Relaxed structures from a DFT study of the gas-phase insertion RhCl(CO)2 + SiH2 → Rh(SiH2Cl)(CO)2

They can include metastable forms and fragments. Learned potentials proposed many of the starting structures.

A free molecule (2 C, 1 Cl, 2 H, 2 O, 1 Rh and 1 Si atoms, singlet), relaxed in ωB97X-D3(BJ):
9
pbc="F F F"
Rh -0.091 0.201 -0.471
C -1.208 1.258 0.527
O -1.9 1.909 1.166
C -0.442 0.974 -2.256
O -0.653 1.427 -3.275
Si 0.741 -1.093 1.208
H 1.892 -0.747 2.078
H 0.108 -2.321 1.749
Cl 1.553 -1.608 -0.725

An intermediate (2 C, 1 Cl, 2 H, 2 O, 1 Rh and 1 Si atoms, singlet), relaxed in ωB97X-D3(BJ):
9
pbc="F F F"
Rh -0.163 -0.148 -0.193
C -1.1 1.428 -0.462
O -1.678 2.399 -0.605
C 0.163 -0.405 -2.051
O 0.353 -0.571 -3.158
Cl 0.982 -2.073 0.584
Si 0.503 -0.825 2.386
H 1.601 0.176 2.049
H -0.661 0.02 1.45
